Relaxed structures from a DFT study of Ti substituting for Sc at the Σ11 (113)[1-10] symmetric tilt grain boundary in L12 Al3Sc

They can include metastable forms and reference structures, such as a clean host or a free molecule. Learned potentials proposed many of the starting structures, and made any amorphous part.

A slab (Al132Sc43Ti), relaxed in r2SCAN with the first 24 atoms held:
176
Lattice="11.5587 0 0 -2.8897 9.5839 0 0 0 39.16" pbc="T T F"
Sc -1.445 7.403 18.724
Sc 4.334 7.403 18.724
Al -0.007 2.579 18.839
Al 2.896 2.579 18.839
Al 5.773 2.579 18.839
Al 8.675 2.579 18.839
Al 1.444 7.412 18.81
Al 7.224 7.412 18.81
Al 4.334 4.71 20.189
Al 10.114 4.71 20.189
Sc 1.444 4.84 20.193
Sc 7.224 4.84 20.193
Al 0.034 9.574 20.193
Al 2.855 9.574 20.193
Al 5.814 9.574 20.193
Al 8.635 9.574 20.193
Al -0.008 2.581 21.546
Al 2.897 2.581 21.546
Al 5.772 2.581 21.546
Al 8.677 2.581 21.546
Al 1.444 7.412 21.581
Al 7.224 7.412 21.581
Sc -1.445 7.401 21.663
Sc 4.334 7.401 21.663
Sc 1.435 4.724 6.505
Sc 7.239 4.72 6.502
Al -1.439 5.013 6.545
Al 11.5 0.001 6.595
Al 3.002 0.08 6.635
Al 5.651 0.059 6.636
Al 4.335 4.852 6.586
Al 5.864 9.558 6.597
Al 1.494 2.13 7.612
Al 7.176 2.12 7.603
Sc 10.114 2.268 7.65
Al 0.049 7.027 7.587
Al 2.87 6.986 7.583
Al 5.795 6.966 7.601
Al 8.634 7.006 7.608
Ti 4.335 2.196 7.856
Al 2.904 4.329 8.94
Al 5.77 4.323 8.936
Al 0.003 4.368 8.938
Al 8.666 4.365 8.94
Sc -1.439 9.124 8.99
Sc 4.334 9.11 8.975
Al 1.445 9.168 9.011
Al 7.227 9.158 8.989
Al 0.012 1.761 10.149
Al 8.656 1.757 10.146
Al -1.445 6.514 10.117
Al 4.337 6.502 10.106
Al 2.887 1.755 10.169
Al 5.787 1.751 10.166
Sc 1.452 6.518 10.196
Sc 7.219 6.51 10.203
Al 1.445 3.928 11.433
Sc 4.336 3.928 11.431
Al 7.227 3.923 11.432
Sc 10.115 3.928 11.415
Al -0.005 8.699 11.433
Al 2.898 8.697 11.428
Al 5.777 8.702 11.42
Al 8.675 8.703 11.424
Sc 1.447 1.317 12.642
Sc 7.223 1.314 12.64
Al 10.114 1.311 12.639
Al 4.336 1.308 12.651
Al -0.004 6.098 12.659
Al 2.895 6.098 12.663
Al 5.775 6.098 12.662
Al 8.676 6.099 12.659
Al -0.003 3.49 13.892
Al 2.893 3.491 13.897
Al 5.778 3.491 13.896
Al 8.674 3.489 13.891
Al -1.445 8.281 13.894
Sc 1.445 8.283 13.888
Al 4.336 8.281 13.893
Sc 7.224 8.286 13.881
Al 0.002 0.881 15.118
Al 2.886 0.88 15.12
Al 5.783 0.88 15.12
Al 8.666 0.88 15.117
Al 1.445 5.668 15.139
Al 7.225 5.669 15.138
Sc -1.444 5.661 15.158
Sc 4.335 5.663 15.16
Al 0.002 7.848 16.342
Al 2.887 7.849 16.342
Al 5.782 7.849 16.342
Al 8.666 7.849 16.341
Sc 1.444 3.051 16.357
Al 4.335 3.052 16.386
Sc 7.225 3.051 16.357
Al 10.114 3.052 16.384
Sc 4.334 0.418 17.575
Sc 10.113 0.418 17.576
Al 1.445 0.47 17.634
Al 7.224 0.47 17.634
Al 0.009 5.196 17.639
Al 2.88 5.196 17.64
Al 5.789 5.196 17.64
Al 8.659 5.196 17.64
Al 0.01 5.197 22.746
Al 2.879 5.197 22.746
Al 5.789 5.197 22.746
Al 8.659 5.197 22.746
Sc 4.334 0.42 22.807
Sc 10.114 0.419 22.807
Al 1.445 0.47 22.754
Al 7.224 0.47 22.754
Sc 1.445 3.051 24.021
Al 4.335 3.053 24.007
Sc 7.224 3.051 24.021
Al 10.114 3.053 24.007
Al 0.001 7.854 24.051
Al 2.888 7.854 24.051
Al 5.78 7.854 24.051
Al 8.667 7.854 24.051
Sc -1.445 5.668 25.233
Al 1.445 5.673 25.23
Sc 4.335 5.668 25.233
Al 7.224 5.673 25.23
Al 0.004 0.879 25.264
Al 2.886 0.879 25.264
Al 5.783 0.879 25.264
Al 8.665 0.879 25.264
Al 0.005 3.493 26.491
Al 2.885 3.493 26.491
Al 5.784 3.493 26.491
Al 8.665 3.493 26.491
Al -1.445 8.278 26.524
Sc 1.445 8.29 26.512
Al 4.335 8.278 26.524
Sc 7.224 8.29 26.512
Sc 1.445 1.317 27.741
Al 4.334 1.319 27.72
Sc 7.224 1.318 27.741
Al 10.114 1.319 27.721
Al 0.007 6.088 27.719
Al 2.883 6.088 27.719
Al 5.787 6.089 27.719
Al 8.663 6.088 27.719
Sc 4.334 3.908 28.939
Sc 10.113 3.908 28.939
Al 1.445 3.901 29.032
Al 7.224 3.901 29.032
Al 0.012 8.729 29.004
Al 2.877 8.729 29.005
Al 5.792 8.729 29.004
Al 8.656 8.729 29.006
Al 0 1.753 30.22
Al 2.889 1.752 30.221
Al 5.779 1.753 30.22
Al 8.669 1.752 30.221
Al -1.444 6.54 30.159
Sc 1.445 6.509 30.169
Al 4.335 6.54 30.159
Sc 7.224 6.509 30.17
Al -0.025 4.379 31.533
Al 2.914 4.38 31.533
Al 5.755 4.379 31.534
Al 8.694 4.38 31.533
Sc -1.445 9.215 31.494
Sc 4.334 9.215 31.494
Al 1.445 9.074 31.602
Al 7.224 9.074 31.602
Al 1.445 2.37 32.606
Al 7.224 2.369 32.606
Al -0.083 6.943 32.565
Al 2.972 6.942 32.563
Al 5.696 6.943 32.565
Al 8.752 6.942 32.563
Sc 4.334 2.116 32.663
Sc 10.114 2.116 32.663

A slab (Al132Sc43Ti), relaxed in r2SCAN with the first 24 atoms held:
176
Lattice="11.5587 0 0 -2.8897 9.5839 0 0 0 39.16" pbc="T T F"
Sc -1.445 7.403 18.724
Sc 4.334 7.403 18.724
Al -0.007 2.579 18.839
Al 2.896 2.579 18.839
Al 5.773 2.579 18.839
Al 8.675 2.579 18.839
Al 1.444 7.412 18.81
Al 7.224 7.412 18.81
Al 4.334 4.71 20.189
Al 10.114 4.71 20.189
Sc 1.444 4.84 20.193
Sc 7.224 4.84 20.193
Al 0.034 9.574 20.193
Al 2.855 9.574 20.193
Al 5.814 9.574 20.193
Al 8.635 9.574 20.193
Al -0.008 2.581 21.546
Al 2.897 2.581 21.546
Al 5.772 2.581 21.546
Al 8.677 2.581 21.546
Al 1.444 7.412 21.581
Al 7.224 7.412 21.581
Sc -1.445 7.401 21.663
Sc 4.334 7.401 21.663
Sc 1.445 4.728 6.498
Sc 7.225 4.728 6.498
Al -1.444 4.984 6.55
Al 4.336 4.984 6.55
Al 0.081 9.555 6.59
Al 2.809 9.557 6.589
Al 5.861 9.555 6.59
Al 8.588 9.557 6.589
Al 1.445 2.104 7.559
Al 7.224 2.104 7.559
Al 0.026 6.992 7.623
Al 2.865 6.992 7.622
Al 5.805 6.992 7.623
Al 8.645 6.992 7.622
Sc 4.335 2.244 7.658
Sc 10.114 2.244 7.658
Al -0.001 4.364 8.937
Al 2.891 4.364 8.938
Al 5.778 4.364 8.937
Al 8.67 4.364 8.938
Sc -1.444 9.121 8.988
Sc 4.335 9.121 8.988
Al 1.445 9.154 8.992
Al 7.225 9.154 8.992
Al 2.878 1.758 10.149
Al 8.657 1.758 10.149
Al -1.444 6.513 10.123
Al 4.335 6.513 10.123
Al 0.012 1.758 10.15
Al 5.792 1.758 10.15
Sc 1.445 6.519 10.216
Sc 7.224 6.519 10.216
Al 1.445 3.928 11.433
Sc 4.335 3.928 11.42
Al 7.225 3.928 11.433
Sc 10.114 3.928 11.42
Al -0.005 8.705 11.428
Al 2.897 8.705 11.428
Al 5.774 8.705 11.428
Al 8.676 8.705 11.428
Sc 1.445 1.318 12.644
Al 4.335 1.312 12.64
Sc 7.224 1.318 12.644
Al 10.114 1.312 12.64
Al -0.005 6.098 12.666
Al 2.896 6.099 12.666
Al 5.774 6.098 12.666
Al 8.675 6.099 12.666
Al -0.004 3.491 13.894
Al 2.894 3.491 13.894
Al 5.776 3.491 13.894
Al 8.673 3.491 13.894
Al -1.445 8.283 13.896
Sc 1.445 8.287 13.885
Al 4.334 8.283 13.896
Sc 7.224 8.287 13.885
Al 0.002 0.883 15.119
Al 2.887 0.882 15.119
Al 5.781 0.883 15.119
Al 8.666 0.882 15.119
Al 1.445 5.669 15.141
Al 7.224 5.669 15.141
Sc -1.445 5.663 15.163
Sc 4.335 5.663 15.163
Al 8.666 7.85 16.342
Al 0.002 7.85 16.343
Al 2.887 7.85 16.342
Al 5.782 7.85 16.343
Sc 1.445 3.052 16.358
Al 4.335 3.052 16.385
Sc 7.224 3.052 16.358
Al 10.114 3.052 16.385
Sc 4.334 0.419 17.576
Sc 10.113 0.419 17.576
Al 1.444 0.47 17.633
Al 7.224 0.47 17.633
Al 0.01 5.196 17.64
Al 2.88 5.196 17.641
Al 5.789 5.196 17.64
Al 8.659 5.196 17.641
Al 0.009 5.196 22.747
Al 2.879 5.197 22.745
Al 5.789 5.196 22.745
Al 8.66 5.197 22.746
Sc 4.334 0.419 22.807
Sc 10.114 0.419 22.807
Al 1.444 0.469 22.753
Al 7.224 0.469 22.753
Sc 1.443 3.051 24.022
Al 4.334 3.053 24.005
Sc 7.226 3.05 24.02
Al 10.114 3.053 24.008
Al 2.887 7.851 24.049
Al 5.781 7.852 24.05
Al 0.001 7.851 24.05
Al 8.667 7.851 24.051
Sc -1.444 5.666 25.236
Al 1.444 5.671 25.231
Sc 4.333 5.667 25.232
Al 7.224 5.671 25.23
Al 0.003 0.877 25.265
Al 2.885 0.877 25.262
Al 5.784 0.877 25.26
Al 8.665 0.877 25.263
Al 0.003 3.492 26.496
Al 2.884 3.494 26.485
Al 5.784 3.492 26.483
Al 8.666 3.491 26.494
Al -1.445 8.274 26.525
Sc 1.444 8.284 26.507
Al 4.334 8.276 26.522
Sc 7.224 8.286 26.509
Sc 1.447 1.317 27.74
Al 4.333 1.316 27.699
Sc 7.222 1.314 27.738
Al 10.114 1.315 27.725
Al 0.008 6.086 27.731
Al 2.881 6.088 27.724
Al 5.785 6.087 27.717
Al 8.664 6.085 27.723
Sc 4.333 3.905 28.93
Al 1.443 3.908 29.032
Al 7.225 3.901 29.021
Sc 10.113 3.902 28.952
Al 0.011 8.72 29
Al 2.874 8.723 28.998
Al 5.794 8.723 28.997
Al 8.656 8.721 29.001
Al 0.004 1.746 30.221
Al 2.89 1.743 30.184
Al 5.776 1.746 30.181
Al 8.665 1.748 30.22
Al -1.449 6.534 30.165
Sc 1.448 6.518 30.199
Al 4.337 6.546 30.154
Sc 7.22 6.497 30.174
Al 2.934 4.377 31.535
Al 5.732 4.375 31.53
Sc -1.444 9.21 31.483
Sc 4.331 9.219 31.479
Al -0.011 4.372 31.558
Al 8.68 4.368 31.552
Al 7.224 9.075 31.587
Al 1.443 9.121 31.659
Ti 4.334 2.169 32.371
Al 1.522 2.349 32.608
Al 7.146 2.352 32.609
Al -0.107 6.944 32.568
Al 3.004 6.948 32.56
Al 8.739 6.945 32.566
Al 5.698 6.951 32.562
Sc 10.114 2.111 32.653
